Relaxed structures: Pmmn Cu3Al(001) on P4/nmm SrHCl(001)

4 cells of Cu3Al(001) on 5 of SrHCl(001), with [100] along [100]; the film is strained by +0.2% and −2.2% in the plane and +0.9% along its normal. The learned potential PET-MAD placed the film on the substrate, for up to three pairs of terminations. DFT then relaxed up to 6 Å on each side of the interface, with the rest of the substrate held and the rest of the film rigid, and the same atoms of each slab alone.

The interface (24 Al, 30 Cl, 72 Cu, 30 H and 30 Sr atoms), relaxed in r2SCAN+rVV10:
186
Lattice="4.0846 0 0 0 20.4228 0 0 0 46.08" pbc="T T F"
Cl 2.045 0.005 6.636
Cl 2.045 4.09 6.636
Cl 2.045 8.174 6.636
Cl 2.045 12.259 6.636
Cl 2.045 16.343 6.636
Sr 0.003 2.046 7.749
Sr 0.003 6.13 7.749
Sr 0.003 10.215 7.749
Sr 0.003 14.299 7.749
Sr 0.003 18.384 7.749
H 0.001 0.001 9.154
H 2.04 2.044 9.153
H 0.001 4.086 9.154
H 2.04 6.129 9.153
H 0.001 8.17 9.154
H 2.04 10.213 9.153
H 0.001 12.255 9.154
H 2.04 14.298 9.153
H 0.001 16.34 9.154
H 2.04 18.383 9.153
Sr 2.041 0.002 10.548
Sr 2.041 4.087 10.548
Sr 2.041 8.171 10.548
Sr 2.041 12.256 10.548
Sr 2.041 16.34 10.548
Cl 0 2.042 11.601
Cl 0 6.127 11.601
Cl 0 10.211 11.601
Cl 0 14.296 11.601
Cl 0 18.381 11.601
Cl 2.042 0 13.657
Cl 2.042 4.085 13.657
Cl 2.042 8.169 13.657
Cl 2.042 12.254 13.657
Cl 2.042 16.338 13.657
Sr 0 2.042 14.691
Sr 0 6.127 14.691
Sr 0 10.211 14.691
Sr 0 14.296 14.691
Sr 0 18.381 14.691
H 0 0 16.1
H 2.042 2.042 16.1
H 0 4.085 16.1
H 2.042 6.127 16.1
H 0 8.169 16.1
H 2.042 10.211 16.1
H 0 12.254 16.1
H 2.042 14.296 16.1
H 0 16.338 16.1
H 2.042 18.381 16.1
Sr 2.042 0 17.508
Sr 2.042 4.085 17.508
Sr 2.042 8.169 17.508
Sr 2.042 12.254 17.508
Sr 2.042 16.338 17.508
Cl 0 2.042 18.543
Cl 0 6.127 18.543
Cl 0 10.211 18.543
Cl 0 14.296 18.543
Cl 0 18.381 18.543
Cl 2.042 0 20.599
Cl 2.042 4.085 20.599
Cl 2.042 8.169 20.599
Cl 2.042 12.254 20.599
Cl 2.042 16.338 20.599
Sr 0.001 2.038 21.621
Sr 0 6.125 21.582
Sr 0 10.213 21.581
Sr 0.001 14.301 21.62
Sr 0.001 18.38 21.638
H 0 8.169 22.948
H 0.001 0 23.047
H 2.043 2.049 23.019
H 0 4.105 23.004
H 2.043 6.124 22.974
H 2.043 10.214 22.974
H 0 12.233 23.004
H 2.043 14.289 23.018
H 0.001 16.337 23.047
H 2.043 18.38 23.051
Sr 2.043 8.169 24.32
Sr 2.043 4.123 24.381
Sr 2.043 12.215 24.38
Sr 2.043 0.017 24.457
Sr 2.043 16.32 24.456
Cl 0.001 2.098 25.313
Cl 0.001 6.201 25.316
Cl 0.001 10.138 25.314
Cl 0.001 14.24 25.314
Cl 0.001 18.379 25.389
Cu 0.005 1.778 27.772
Cu 0.005 6.881 27.784
Cu 0.005 9.474 27.783
Cu 0.005 14.577 27.772
Cu 0.005 17.113 27.843
Cu 0.005 19.665 27.847
Cu 0.005 4.339 27.922
Cu 0.005 12.016 27.922
Cu 2.048 0.503 28.487
Al 2.048 3.057 28.532
Cu 2.048 5.61 28.531
Al 2.047 8.178 28.482
Cu 2.048 10.746 28.531
Al 2.048 13.299 28.532
Cu 2.047 15.852 28.486
Al 2.047 18.389 28.561
Al 0.005 0.523 29.989
Al 0.005 5.637 30.026
Cu 0.005 8.178 30.018
Al 0.005 10.718 30.026
Al 0.005 15.833 29.988
Cu 0.005 3.053 30.073
Cu 0.005 13.302 30.074
Cu 0.005 18.389 30.074
Cu 2.048 1.777 30.809
Cu 2.048 4.346 30.819
Cu 2.048 6.906 30.804
Cu 2.048 9.449 30.804
Cu 2.048 12.009 30.819
Cu 2.048 14.579 30.809
Cu 2.048 17.1 30.819
Cu 2.048 19.677 30.819
Cu 0.005 1.792 32.278
Cu 0.005 4.346 32.278
Cu 0.005 6.906 32.27
Cu 0.005 9.449 32.27
Cu 0.005 12.009 32.278
Cu 0.005 14.563 32.278
Cu 0.005 17.113 32.277
Cu 0.005 19.664 32.277
Cu 2.048 0.519 33.056
Al 2.048 3.072 33.07
Cu 2.048 5.625 33.056
Al 2.048 8.178 33.07
Cu 2.048 10.731 33.056
Al 2.048 13.283 33.07
Cu 2.048 15.836 33.056
Al 2.048 18.389 33.07
Al 0.005 0.519 34.53
Cu 0.006 3.072 34.544
Al 0.005 5.625 34.53
Cu 0.006 8.178 34.544
Al 0.005 10.731 34.53
Cu 0.006 13.283 34.544
Al 0.005 15.836 34.53
Cu 0.006 18.389 34.544
Cu 2.048 1.792 35.282
Cu 2.048 4.351 35.281
Cu 2.048 6.897 35.282
Cu 2.048 9.457 35.281
Cu 2.048 12.003 35.282
Cu 2.048 14.563 35.281
Cu 2.048 17.109 35.282
Cu 2.048 19.668 35.281
Cu 0.005 1.787 36.766
Cu 0.005 4.356 36.767
Cu 0.005 6.893 36.766
Cu 0.005 9.462 36.767
Cu 0.005 11.998 36.766
Cu 0.005 14.567 36.767
Cu 0.005 17.104 36.766
Cu 0.005 19.673 36.767
Cu 2.047 0.517 37.471
Al 2.047 3.072 37.484
Cu 2.047 5.623 37.471
Al 2.047 8.177 37.484
Cu 2.047 10.729 37.471
Al 2.047 13.283 37.484
Cu 2.047 15.835 37.471
Al 2.047 18.389 37.484
Cu 0.003 3.069 39.024
Cu 0.003 8.175 39.024
Cu 0.003 13.281 39.024
Cu 0.003 18.387 39.024
Al 0.002 0.518 39.102
Al 0.002 5.624 39.102
Al 0.002 10.729 39.102
Al 0.002 15.835 39.102
Cu 2.044 1.804 39.653
Cu 2.044 4.336 39.652
Cu 2.044 6.91 39.653
Cu 2.044 9.442 39.652
Cu 2.044 12.015 39.653
Cu 2.044 14.547 39.652
Cu 2.044 17.121 39.653
Cu 2.044 19.653 39.652

The strained slab of Pmmn Cu3Al(001) alone (24 Al and 72 Cu atoms), relaxed in r2SCAN+rVV10:
96
Lattice="4.0846 0 0 0 20.4228 0 0 0 25.6" pbc="T T F"
Cu 0.005 1.781 6.908
Cu 0.005 4.362 6.908
Cu 0.005 6.886 6.908
Cu 0.005 9.468 6.908
Cu 0.005 11.992 6.908
Cu 0.005 14.574 6.908
Cu 0.005 17.098 6.908
Cu 0.005 19.68 6.908
Cu 2.047 0.519 7.534
Al 2.047 3.071 7.477
Cu 2.047 5.624 7.534
Al 2.047 8.177 7.477
Cu 2.047 10.73 7.534
Al 2.047 13.283 7.477
Cu 2.047 15.836 7.534
Al 2.047 18.389 7.477
Al 0.006 0.519 9.065
Cu 0.006 3.072 9.098
Al 0.006 5.625 9.065
Cu 0.006 8.178 9.098
Al 0.006 10.73 9.065
Cu 0.006 13.283 9.098
Al 0.006 15.836 9.065
Cu 0.006 18.389 9.098
Cu 2.048 1.797 9.813
Cu 2.048 4.347 9.813
Cu 2.048 6.903 9.813
Cu 2.048 9.453 9.813
Cu 2.048 12.008 9.813
Cu 2.048 14.558 9.813
Cu 2.048 17.114 9.813
Cu 2.048 19.664 9.813
Cu 0.006 1.799 11.295
Cu 0.006 4.346 11.295
Cu 0.006 6.905 11.295
Cu 0.006 9.451 11.295
Cu 0.006 12.011 11.295
Cu 0.006 14.557 11.295
Cu 0.006 17.116 11.295
Cu 0.006 19.663 11.295
Cu 2.049 0.52 12.055
Al 2.049 3.072 12.069
Cu 2.049 5.625 12.055
Al 2.049 8.178 12.069
Cu 2.049 10.731 12.055
Al 2.049 13.284 12.069
Cu 2.049 15.837 12.055
Al 2.049 18.389 12.069
Al 0.006 0.52 13.529
Cu 0.007 3.073 13.543
Al 0.006 5.625 13.529
Cu 0.007 8.178 13.543
Al 0.006 10.731 13.529
Cu 0.007 13.284 13.543
Al 0.006 15.837 13.529
Cu 0.007 18.39 13.543
Cu 2.049 1.792 14.28
Cu 2.049 4.352 14.279
Cu 2.049 6.898 14.28
Cu 2.049 9.457 14.279
Cu 2.049 12.004 14.28
Cu 2.049 14.563 14.279
Cu 2.049 17.109 14.28
Cu 2.049 19.669 14.279
Cu 0.006 1.788 15.764
Cu 0.006 4.357 15.765
Cu 0.006 6.893 15.764
Cu 0.006 9.462 15.765
Cu 0.006 11.999 15.764
Cu 0.006 14.568 15.765
Cu 0.006 17.105 15.764
Cu 0.006 19.674 15.765
Cu 2.048 0.518 16.469
Al 2.048 3.072 16.483
Cu 2.048 5.624 16.469
Al 2.048 8.178 16.483
Cu 2.048 10.729 16.469
Al 2.048 13.283 16.483
Cu 2.048 15.835 16.469
Al 2.048 18.389 16.483
Cu 0.004 3.07 18.022
Cu 0.004 8.176 18.022
Cu 0.004 13.281 18.022
Cu 0.004 18.387 18.022
Al 0.003 0.519 18.101
Al 0.003 5.624 18.101
Al 0.003 10.73 18.101
Al 0.003 15.836 18.101
Cu 2.045 1.805 18.652
Cu 2.045 4.336 18.651
Cu 2.045 6.91 18.652
Cu 2.045 9.442 18.651
Cu 2.045 12.016 18.652
Cu 2.045 14.548 18.651
Cu 2.045 17.122 18.652
Cu 2.045 19.654 18.651

The interface (24 Al, 30 Cl, 72 Cu, 30 H and 30 Sr atoms), relaxed in r2SCAN+rVV10:
186
Lattice="4.0846 0 0 0 20.4228 0 0 0 46.08" pbc="T T F"
Cl 2.045 0.005 6.567
Cl 2.045 4.09 6.567
Cl 2.045 8.174 6.567
Cl 2.045 12.259 6.567
Cl 2.045 16.343 6.567
Sr 0.003 2.046 7.68
Sr 0.003 6.13 7.68
Sr 0.003 10.215 7.68
Sr 0.003 14.299 7.68
Sr 0.003 18.384 7.68
H 0.001 0.001 9.085
H 2.04 2.044 9.084
H 0.001 4.086 9.085
H 2.04 6.129 9.084
H 0.001 8.17 9.085
H 2.04 10.213 9.084
H 0.001 12.255 9.085
H 2.04 14.298 9.084
H 0.001 16.34 9.085
H 2.04 18.383 9.084
Sr 2.041 0.002 10.48
Sr 2.041 4.087 10.48
Sr 2.041 8.171 10.48
Sr 2.041 12.256 10.48
Sr 2.041 16.34 10.48
Cl 0 2.042 11.532
Cl 0 6.127 11.532
Cl 0 10.211 11.532
Cl 0 14.296 11.532
Cl 0 18.381 11.532
Cl 2.042 0 13.588
Cl 2.042 4.085 13.588
Cl 2.042 8.169 13.588
Cl 2.042 12.254 13.588
Cl 2.042 16.338 13.588
Sr 0 2.042 14.622
Sr 0 6.127 14.622
Sr 0 10.211 14.622
Sr 0 14.296 14.622
Sr 0 18.381 14.622
H 0 0 16.031
H 2.042 2.042 16.031
H 0 4.085 16.031
H 2.042 6.127 16.031
H 0 8.169 16.031
H 2.042 10.211 16.031
H 0 12.254 16.031
H 2.042 14.296 16.031
H 0 16.338 16.031
H 2.042 18.381 16.031
Sr 2.042 0 17.439
Sr 2.042 4.085 17.439
Sr 2.042 8.169 17.439
Sr 2.042 12.254 17.439
Sr 2.042 16.338 17.439
Cl 0 2.042 18.474
Cl 0 6.127 18.474
Cl 0 10.211 18.474
Cl 0 14.296 18.474
Cl 0 18.381 18.474
Cl 2.042 0 20.53
Cl 2.042 4.085 20.53
Cl 2.042 8.169 20.53
Cl 2.042 12.254 20.53
Cl 2.042 16.338 20.53
Sr 4.083 10.216 21.542
Sr 4.083 14.288 21.54
Sr 4.083 2.042 21.572
Sr 4.083 6.131 21.554
Sr 4.083 18.376 21.553
H 2.041 6.128 22.942
H 4.083 8.179 22.91
H 2.041 10.227 22.916
H 4.083 12.252 22.934
H 2.041 14.277 22.914
H 4.083 16.326 22.906
H 2.04 18.38 22.945
H 2.041 2.04 22.973
H 4.083 4.097 22.974
H 4.083 20.407 22.981
Sr 2.04 8.207 24.31
Sr 2.04 12.25 24.324
Sr 2.04 16.295 24.303
Sr 2.04 4.123 24.379
Sr 2.04 20.385 24.387
Cl 4.082 2.046 25.212
Cl 4.082 6.197 25.233
Cl 4.082 10.193 25.237
Cl 4.082 14.315 25.238
Cl 4.081 18.297 25.237
Al 4.071 2.074 27.732
Al 4.072 7.153 27.817
Cu 4.072 9.711 27.79
Cu 4.071 14.867 27.796
Al 4.072 17.419 27.803
Cu 4.071 4.603 27.92
Al 4.071 12.287 27.948
Cu 4.071 19.968 27.926
Cu 2.029 0.815 28.484
Cu 2.029 3.333 28.482
Cu 2.029 5.892 28.527
Cu 2.029 8.417 28.471
Cu 2.029 11.006 28.513
Cu 2.029 13.565 28.518
Cu 2.029 16.157 28.474
Cu 2.029 18.68 28.524
Cu 4.072 0.816 30.033
Cu 4.072 3.334 30.03
Cu 4.072 5.906 30.035
Cu 4.072 8.46 30.002
Cu 4.072 10.979 30.036
Cu 4.072 13.591 30.038
Cu 4.072 16.114 30.003
Cu 4.072 18.662 30.033
Cu 2.029 2.075 30.767
Al 2.029 4.617 30.775
Cu 2.029 7.182 30.77
Al 2.029 9.716 30.774
Cu 2.029 12.285 30.767
Al 2.029 14.855 30.774
Cu 2.03 17.39 30.771
Al 2.029 19.953 30.774
Al 4.071 2.075 32.27
Cu 4.071 4.63 32.276
Al 4.072 7.187 32.26
Cu 4.071 9.733 32.278
Al 4.072 12.285 32.261
Cu 4.071 14.837 32.278
Al 4.072 17.383 32.26
Cu 4.072 19.941 32.275
Cu 2.029 0.799 33.045
Cu 2.03 3.349 33.046
Cu 2.029 5.905 33.045
Cu 2.03 8.454 33.046
Cu 2.029 11.011 33.045
Cu 2.03 13.56 33.046
Cu 2.029 16.116 33.045
Cu 2.03 18.666 33.046
Cu 4.072 0.796 34.503
Cu 4.071 3.352 34.502
Cu 4.072 5.902 34.503
Cu 4.071 8.457 34.502
Cu 4.072 11.008 34.503
Cu 4.071 13.563 34.502
Cu 4.072 16.113 34.503
Cu 4.071 18.669 34.502
Cu 2.029 2.072 35.245
Al 2.029 4.627 35.243
Cu 2.029 7.178 35.245
Al 2.029 9.732 35.243
Cu 2.029 12.284 35.245
Al 2.029 14.838 35.243
Cu 2.029 17.389 35.245
Al 2.029 19.944 35.243
Al 4.071 2.074 36.727
Al 4.071 7.18 36.727
Al 4.071 12.286 36.727
Al 4.071 17.391 36.727
Cu 4.071 4.626 36.75
Cu 4.071 9.732 36.75
Cu 4.071 14.837 36.75
Cu 4.071 19.943 36.75
Cu 2.028 0.797 37.454
Cu 2.029 3.349 37.454
Cu 2.028 5.902 37.454
Cu 2.029 8.455 37.454
Cu 2.028 11.008 37.454
Cu 2.029 13.56 37.454
Cu 2.028 16.114 37.454
Cu 2.029 18.666 37.454
Cu 4.071 0.8 38.992
Cu 4.071 3.341 38.991
Cu 4.071 5.906 38.992
Cu 4.071 8.446 38.991
Cu 4.071 11.011 38.992
Cu 4.071 13.552 38.991
Cu 4.071 16.117 38.992
Cu 4.071 18.658 38.991
Cu 2.029 2.071 39.621
Cu 2.029 7.177 39.621
Cu 2.029 12.282 39.621
Cu 2.029 17.388 39.621
Al 2.027 4.624 39.662
Al 2.027 9.73 39.662
Al 2.027 14.836 39.662
Al 2.027 19.941 39.662

The strained slab of Pmmn Cu3Al(001) alone (24 Al and 72 Cu atoms), relaxed in r2SCAN+rVV10:
96
Lattice="4.0846 0 0 0 20.4228 0 0 0 25.6" pbc="T T F"
Al 4.064 2.071 6.864
Cu 4.064 4.624 6.928
Al 4.064 7.177 6.864
Cu 4.064 9.73 6.928
Al 4.064 12.283 6.864
Cu 4.064 14.836 6.928
Al 4.064 17.389 6.864
Cu 4.064 19.941 6.928
Cu 2.022 0.799 7.546
Cu 2.022 3.343 7.546
Cu 2.022 5.904 7.546
Cu 2.022 8.449 7.546
Cu 2.022 11.01 7.546
Cu 2.022 13.555 7.546
Cu 2.022 16.116 7.546
Cu 2.022 18.66 7.546
Cu 4.064 0.796 9.079
Cu 4.064 3.349 9.079
Cu 4.064 5.902 9.079
Cu 4.064 8.454 9.079
Cu 4.064 11.008 9.079
Cu 4.064 13.56 9.079
Cu 4.064 16.113 9.079
Cu 4.064 18.666 9.079
Cu 2.022 2.072 9.796
Al 2.022 4.625 9.815
Cu 2.022 7.178 9.796
Al 2.022 9.731 9.815
Cu 2.022 12.284 9.796
Al 2.022 14.836 9.815
Cu 2.022 17.389 9.796
Al 2.022 19.942 9.815
Al 4.064 2.073 11.306
Cu 4.064 4.626 11.313
Al 4.064 7.179 11.306
Cu 4.064 9.732 11.313
Al 4.064 12.284 11.306
Cu 4.064 14.837 11.313
Al 4.064 17.39 11.306
Cu 4.064 19.943 11.313
Cu 2.022 0.798 12.07
Cu 2.023 3.348 12.071
Cu 2.022 5.904 12.07
Cu 2.023 8.454 12.071
Cu 2.022 11.01 12.07
Cu 2.023 13.559 12.071
Cu 2.022 16.116 12.07
Cu 2.023 18.665 12.071
Cu 4.065 0.795 13.528
Cu 4.064 3.351 13.528
Cu 4.065 5.901 13.528
Cu 4.064 8.457 13.528
Cu 4.065 11.007 13.528
Cu 4.064 13.562 13.528
Cu 4.065 16.113 13.528
Cu 4.064 18.668 13.528
Cu 2.022 2.072 14.27
Al 2.022 4.626 14.268
Cu 2.022 7.177 14.27
Al 2.022 9.732 14.268
Cu 2.022 12.283 14.27
Al 2.022 14.837 14.268
Cu 2.022 17.389 14.27
Al 2.022 19.943 14.268
Al 4.064 2.074 15.752
Cu 4.064 4.625 15.775
Al 4.064 7.179 15.752
Cu 4.064 9.731 15.775
Al 4.064 12.285 15.752
Cu 4.064 14.837 15.775
Al 4.064 17.391 15.752
Cu 4.064 19.942 15.775
Cu 2.021 0.796 16.479
Cu 2.022 3.349 16.479
Cu 2.021 5.902 16.479
Cu 2.022 8.454 16.479
Cu 2.021 11.008 16.479
Cu 2.022 13.56 16.479
Cu 2.021 16.113 16.479
Cu 2.022 18.665 16.479
Cu 4.064 0.799 18.017
Cu 4.064 3.34 18.016
Cu 4.064 5.905 18.017
Cu 4.064 8.446 18.016
Cu 4.064 11.011 18.017
Cu 4.064 13.551 18.016
Cu 4.064 16.116 18.017
Cu 4.064 18.657 18.016
Cu 2.022 2.07 18.646
Cu 2.022 7.176 18.646
Cu 2.022 12.282 18.646
Cu 2.022 17.387 18.646
Al 2.021 4.623 18.687
Al 2.021 9.729 18.687
Al 2.021 14.835 18.687
Al 2.021 19.941 18.687
